Relaxed structures from a DFT study of these cases:
- Co on Al's site in NiAl (Pm-3m)
- Co on Ni's site in NiAl (Pm-3m)

They can include metastable forms and reference structures, such as a clean host or a free molecule. Learned potentials proposed many of the starting structures, and made any amorphous part.

A periodic cell (Al108CoNi107, net moment 1.6 μB), relaxed in r2SCAN:
216
Lattice="8.5921 8.5921 8.5921 -8.5921 8.5921 -8.5921 -8.5921 -8.5921 8.5921" pbc="T T T"
Al -7.16 7.16 -7.16
Ni -8.592 5.723 -5.723
Ni -5.729 5.729 -5.729
Ni -5.723 8.592 -5.723
Al -10.025 4.295 -4.295
Al -7.159 4.295 -4.295
Al -4.296 4.296 -4.296
Al -7.158 7.158 -4.297
Al -4.295 7.159 -4.295
Al -4.295 10.025 -4.295
Ni -11.456 2.864 -2.864
Ni -8.592 2.862 -2.862
Ni -5.728 2.864 -2.864
Ni -2.863 2.863 -2.863
Ni -8.592 5.727 -2.865
Ni -5.729 5.729 -2.864
Ni -2.864 5.728 -2.864
Ni -5.727 8.592 -2.865
Ni -2.862 8.592 -2.862
Ni -2.864 11.456 -2.864
Al -12.889 1.434 -1.434
Al -10.026 1.43 -1.43
Al -7.158 1.43 -1.43
Al -4.295 1.434 -1.434
Al -1.432 1.432 -1.432
Al -10.024 4.296 -1.432
Al -7.161 4.296 -1.432
Al -4.298 4.298 -1.433
Al -1.434 4.295 -1.434
Al -7.162 7.162 -1.434
Al -4.296 7.161 -1.432
Al -1.43 7.158 -1.43
Al -4.296 10.024 -1.432
Al -1.43 10.026 -1.43
Al -1.434 12.889 -1.434
Ni -14.323 0 0
Ni -11.474 0 0
Ni -8.592 0 0
Ni -5.71 0 0
Ni -2.862 0 0
Co 0 0 0
Ni -11.457 2.865 0
Ni -8.592 2.862 0
Ni -5.727 2.865 0
Ni -2.869 2.869 0
Ni 0 2.862 0
Ni -8.592 5.73 0
Ni -5.73 5.73 0
Ni -2.865 5.727 0
Ni 0 5.71 0
Ni -5.73 8.592 0
Ni -2.862 8.592 0
Ni 0 8.592 0
Ni -2.865 11.457 0
Ni 0 11.474 0
Ni 0 14.323 0
Al -12.889 -1.434 1.434
Al -10.026 -1.43 1.43
Al -7.158 -1.43 1.43
Al -4.295 -1.434 1.434
Al -1.432 -1.432 1.432
Al -12.889 1.434 1.434
Al -10.026 1.43 1.43
Al -7.158 1.43 1.43
Al -4.295 1.434 1.434
Al -1.432 1.432 1.432
Al 1.432 1.432 1.432
Al -10.024 4.296 1.432
Al -7.161 4.296 1.432
Al -4.298 4.298 1.433
Al -1.434 4.295 1.434
Al 1.434 4.295 1.434
Al -7.162 7.162 1.434
Al -4.296 7.161 1.432
Al -1.43 7.158 1.43
Al 1.43 7.158 1.43
Al -4.296 10.024 1.432
Al -1.43 10.026 1.43
Al 1.43 10.026 1.43
Al -1.434 12.889 1.434
Al 1.434 12.889 1.434
Ni -11.456 -2.864 2.864
Ni -8.592 -2.862 2.862
Ni -5.728 -2.864 2.864
Ni -2.863 -2.863 2.863
Ni -11.457 0 2.865
Ni -8.592 0 2.862
Ni -5.727 0 2.865
Ni -2.869 0 2.869
Ni 0 0 2.862
Ni -11.456 2.864 2.864
Ni -8.592 2.862 2.862
Ni -5.728 2.864 2.864
Ni -2.863 2.863 2.863
Ni 0 2.869 2.869
Ni 2.863 2.863 2.863
Ni -8.592 5.727 2.865
Ni -5.729 5.729 2.864
Ni -2.864 5.728 2.864
Ni 0 5.727 2.865
Ni 2.864 5.728 2.864
Ni -5.727 8.592 2.865
Ni -2.862 8.592 2.862
Ni 0 8.592 2.862
Ni 2.862 8.592 2.862
Ni -2.864 11.456 2.864
Ni 0 11.457 2.865
Ni 2.864 11.456 2.864
Al -10.025 -4.295 4.295
Al -7.159 -4.295 4.295
Al -4.296 -4.296 4.296
Al -10.024 -1.432 4.296
Al -7.161 -1.432 4.296
Al -4.298 -1.433 4.298
Al -1.434 -1.434 4.295
Al -10.024 1.432 4.296
Al -7.161 1.432 4.296
Al -4.298 1.433 4.298
Al -1.434 1.434 4.295
Al 1.434 1.434 4.295
Al -10.025 4.295 4.295
Al -7.159 4.295 4.295
Al -4.296 4.296 4.296
Al -1.433 4.298 4.298
Al 1.433 4.298 4.298
Al 4.296 4.296 4.296
Al -7.158 7.158 4.297
Al -4.295 7.159 4.295
Al -1.432 7.161 4.296
Al 1.432 7.161 4.296
Al 4.295 7.159 4.295
Al -4.295 10.025 4.295
Al -1.432 10.024 4.296
Al 1.432 10.024 4.296
Al 4.295 10.025 4.295
Ni -8.592 -5.723 5.723
Ni -5.729 -5.729 5.729
Ni -8.592 -2.865 5.727
Ni -5.729 -2.864 5.729
Ni -2.864 -2.864 5.728
Ni -8.592 0 5.73
Ni -5.73 0 5.73
Ni -2.865 0 5.727
Ni 0 0 5.71
Ni -8.592 2.865 5.727
Ni -5.729 2.864 5.729
Ni -2.864 2.864 5.728
Ni 0 2.865 5.727
Ni 2.864 2.864 5.728
Ni -8.592 5.723 5.723
Ni -5.729 5.729 5.729
Ni -2.864 5.729 5.729
Ni 0 5.73 5.73
Ni 2.864 5.729 5.729
Ni 5.729 5.729 5.729
Ni -5.723 8.592 5.723
Ni -2.865 8.592 5.727
Ni 0 8.592 5.73
Ni 2.865 8.592 5.727
Ni 5.723 8.592 5.723
Al -7.16 -7.16 7.16
Al -7.158 -4.297 7.158
Al -4.295 -4.295 7.159
Al -7.162 -1.434 7.162
Al -4.296 -1.432 7.161
Al -1.43 -1.43 7.158
Al -7.162 1.434 7.162
Al -4.296 1.432 7.161
Al -1.43 1.43 7.158
Al 1.43 1.43 7.158
Al -7.158 4.297 7.158
Al -4.295 4.295 7.159
Al -1.432 4.296 7.161
Al 1.432 4.296 7.161
Al 4.295 4.295 7.159
Al -7.16 7.16 7.16
Al -4.297 7.158 7.158
Al -1.434 7.162 7.162
Al 1.434 7.162 7.162
Al 4.297 7.158 7.158
Al 7.16 7.16 7.16
Ni -5.723 -5.723 8.592
Ni -5.727 -2.865 8.592
Ni -2.862 -2.862 8.592
Ni -5.73 0 8.592
Ni -2.862 0 8.592
Ni 0 0 8.592
Ni -5.727 2.865 8.592
Ni -2.862 2.862 8.592
Ni 0 2.862 8.592
Ni 2.862 2.862 8.592
Ni -5.723 5.723 8.592
Ni -2.865 5.727 8.592
Ni 0 5.73 8.592
Ni 2.865 5.727 8.592
Ni 5.723 5.723 8.592
Al -4.295 -4.295 10.025
Al -4.296 -1.432 10.024
Al -1.43 -1.43 10.026
Al -4.296 1.432 10.024
Al -1.43 1.43 10.026
Al 1.43 1.43 10.026
Al -4.295 4.295 10.025
Al -1.432 4.296 10.024
Al 1.432 4.296 10.024
Al 4.295 4.295 10.025
Ni -2.864 -2.864 11.456
Ni -2.865 0 11.457
Ni 0 0 11.474
Ni -2.864 2.864 11.456
Ni 0 2.865 11.457
Ni 2.864 2.864 11.456
Al -1.434 -1.434 12.889
Al -1.434 1.434 12.889
Al 1.434 1.434 12.889
Ni 0 0 14.323

A periodic cell (Al107CoNi108, net moment 2.5 μB), relaxed in r2SCAN:
216
Lattice="8.5921 8.5921 8.5921 -8.5921 8.5921 -8.5921 -8.5921 -8.5921 8.5921" pbc="T T T"
Al -7.16 7.178 -7.16
Ni -8.59 5.73 -5.731
Ni -5.731 5.73 -5.731
Ni -5.728 8.592 -5.728
Al -10.023 4.297 -4.297
Al -7.16 4.296 -4.296
Al -4.297 4.297 -4.297
Al -7.16 7.158 -4.294
Al -4.3 7.164 -4.3
Al -4.294 10.024 -4.294
Ni -11.455 2.866 -2.865
Ni -8.593 2.865 -2.864
Ni -5.728 2.865 -2.864
Ni -2.865 2.866 -2.865
Ni -8.594 5.727 -2.863
Ni -5.726 5.727 -2.863
Ni -2.864 5.728 -2.864
Ni -5.731 8.595 -2.866
Ni -2.863 8.59 -2.863
Ni -2.863 11.458 -2.863
Al -10.024 1.432 -1.432
Al -7.16 1.432 -1.433
Al -4.296 1.432 -1.432
Al -10.025 4.295 -1.431
Al -7.16 4.296 -1.432
Al -4.295 4.295 -1.431
Al -1.428 4.292 -1.428
Al -7.16 7.16 -1.432
Al -4.297 7.161 -1.433
Al -1.431 7.159 -1.431
Al -4.296 10.024 -1.432
Al -1.432 10.024 -1.432
Al -1.431 12.889 -1.431
Ni -14.32 0 0
Ni -11.458 0.002 0.002
Ni -8.591 0 0
Ni -5.729 0 0
Ni -2.863 0.002 0.002
Ni 0 0 0
Ni -11.458 2.862 0.002
Ni -8.591 2.864 0
Ni -5.729 2.864 0
Ni -2.863 2.862 0.002
Ni 0 2.864 0
Ni -8.593 5.728 0
Ni -5.728 5.728 0
Ni -2.865 5.729 -0.002
Ni 0.002 5.727 0.002
Ni -5.729 8.593 0.001
Ni -2.864 8.592 0
Ni 0 8.594 0
Ni -2.864 11.457 0
Ni 0 11.455 0
Ni 0.002 14.322 0.002
Al -10.024 -1.432 1.432
Al -7.16 -1.433 1.432
Al -4.296 -1.432 1.432
Al -12.906 1.432 1.432
Al -10.026 1.432 1.432
Al -7.16 1.432 1.432
Al -4.294 1.432 1.432
Al -1.414 1.432 1.432
Co 1.432 1.432 1.432
Al -10.024 4.296 1.432
Al -7.16 4.297 1.432
Al -4.296 4.296 1.432
Al -1.434 4.298 1.432
Al 1.432 4.278 1.432
Al -7.16 7.159 1.432
Al -4.296 7.16 1.432
Al -1.432 7.16 1.432
Al 1.432 7.158 1.432
Al -4.295 10.024 1.432
Al -1.433 10.024 1.432
Al 1.432 10.024 1.432
Al -1.432 12.888 1.432
Al 1.432 12.89 1.432
Ni -11.455 -2.865 2.866
Ni -8.593 -2.864 2.865
Ni -5.728 -2.864 2.865
Ni -2.865 -2.865 2.866
Ni -11.458 0.002 2.862
Ni -8.591 0 2.864
Ni -5.729 0 2.864
Ni -2.863 0.002 2.862
Ni 0 0 2.864
Ni -11.458 2.862 2.862
Ni -8.591 2.864 2.864
Ni -5.729 2.864 2.864
Ni -2.863 2.862 2.862
Ni 0 2.864 2.864
Ni 2.864 2.864 2.864
Ni -8.593 5.728 2.865
Ni -5.728 5.728 2.865
Ni -2.865 5.729 2.866
Ni 0.002 5.727 2.862
Ni 2.862 5.727 2.862
Ni -5.729 8.593 2.863
Ni -2.864 8.592 2.865
Ni 0 8.594 2.864
Ni 2.864 8.594 2.864
Ni -2.864 11.457 2.865
Ni 0 11.455 2.864
Ni 2.864 11.455 2.864
Al -10.023 -4.297 4.297
Al -7.16 -4.296 4.296
Al -4.297 -4.297 4.297
Al -10.025 -1.431 4.295
Al -7.16 -1.432 4.296
Al -4.295 -1.431 4.295
Al -1.428 -1.428 4.292
Al -10.024 1.432 4.296
Al -7.16 1.432 4.297
Al -4.296 1.432 4.296
Al -1.434 1.432 4.298
Al 1.432 1.432 4.278
Al -10.025 4.295 4.295
Al -7.16 4.296 4.296
Al -4.295 4.295 4.295
Al -1.428 4.292 4.292
Al 1.432 4.298 4.298
Al 4.292 4.292 4.292
Al -7.16 7.16 4.296
Al -4.297 7.161 4.297
Al -1.431 7.159 4.295
Al 1.432 7.16 4.296
Al 4.295 7.159 4.295
Al -4.296 10.024 4.296
Al -1.432 10.024 4.296
Al 1.432 10.024 4.297
Al 4.296 10.024 4.296
Ni -8.59 -5.731 5.73
Ni -5.731 -5.731 5.73
Ni -8.594 -2.863 5.727
Ni -5.726 -2.863 5.727
Ni -2.864 -2.864 5.728
Ni -8.593 0 5.728
Ni -5.728 0 5.728
Ni -2.865 -0.002 5.729
Ni 0.002 0.002 5.727
Ni -8.593 2.865 5.728
Ni -5.728 2.865 5.728
Ni -2.865 2.866 5.729
Ni 0.002 2.862 5.727
Ni 2.862 2.862 5.727
Ni -8.594 5.727 5.727
Ni -5.726 5.727 5.727
Ni -2.864 5.728 5.728
Ni -0.002 5.729 5.729
Ni 2.866 5.729 5.729
Ni 5.728 5.728 5.728
Ni -5.731 8.595 5.73
Ni -2.863 8.59 5.727
Ni 0 8.592 5.728
Ni 2.865 8.592 5.728
Ni 5.727 8.59 5.727
Al -7.16 -7.16 7.178
Al -7.16 -4.294 7.158
Al -4.3 -4.3 7.164
Al -7.16 -1.432 7.16
Al -4.297 -1.433 7.161
Al -1.431 -1.431 7.159
Al -7.16 1.432 7.159
Al -4.296 1.432 7.16
Al -1.432 1.432 7.16
Al 1.432 1.432 7.158
Al -7.16 4.296 7.16
Al -4.297 4.297 7.161
Al -1.431 4.295 7.159
Al 1.432 4.296 7.16
Al 4.295 4.295 7.159
Al -7.16 7.158 7.158
Al -4.3 7.164 7.164
Al -1.433 7.161 7.161
Al 1.432 7.16 7.16
Al 4.297 7.161 7.161
Al 7.164 7.164 7.164
Al -4.294 10.024 7.158
Al 7.158 10.024 7.158
Ni -5.728 -5.728 8.592
Ni -5.731 -2.866 8.595
Ni -2.863 -2.863 8.59
Ni -5.729 0.001 8.593
Ni -2.864 0 8.592
Ni 0 0 8.594
Ni -5.729 2.863 8.593
Ni -2.864 2.865 8.592
Ni 0 2.864 8.594
Ni 2.864 2.864 8.594
Ni -5.731 5.73 8.595
Ni -2.863 5.727 8.59
Ni 0 5.728 8.592
Ni 2.865 5.728 8.592
Ni 5.727 5.727 8.59
Al -4.294 -4.294 10.024
Al -4.296 -1.432 10.024
Al -1.432 -1.432 10.024
Al -4.295 1.432 10.024
Al -1.433 1.432 10.024
Al 1.432 1.432 10.024
Al -4.296 4.296 10.024
Al -1.432 4.296 10.024
Al 1.432 4.297 10.024
Al 4.296 4.296 10.024
Al -4.294 7.158 10.024
Al 7.158 7.158 10.024
Ni -2.863 -2.863 11.458
Ni -2.864 0 11.457
Ni 0 0 11.455
Ni -2.864 2.865 11.457
Ni 0 2.864 11.455
Ni 2.864 2.864 11.455
Al -1.431 -1.431 12.889
Al -1.432 1.432 12.888
Al 1.432 1.432 12.89
Ni 0.002 0.002 14.322
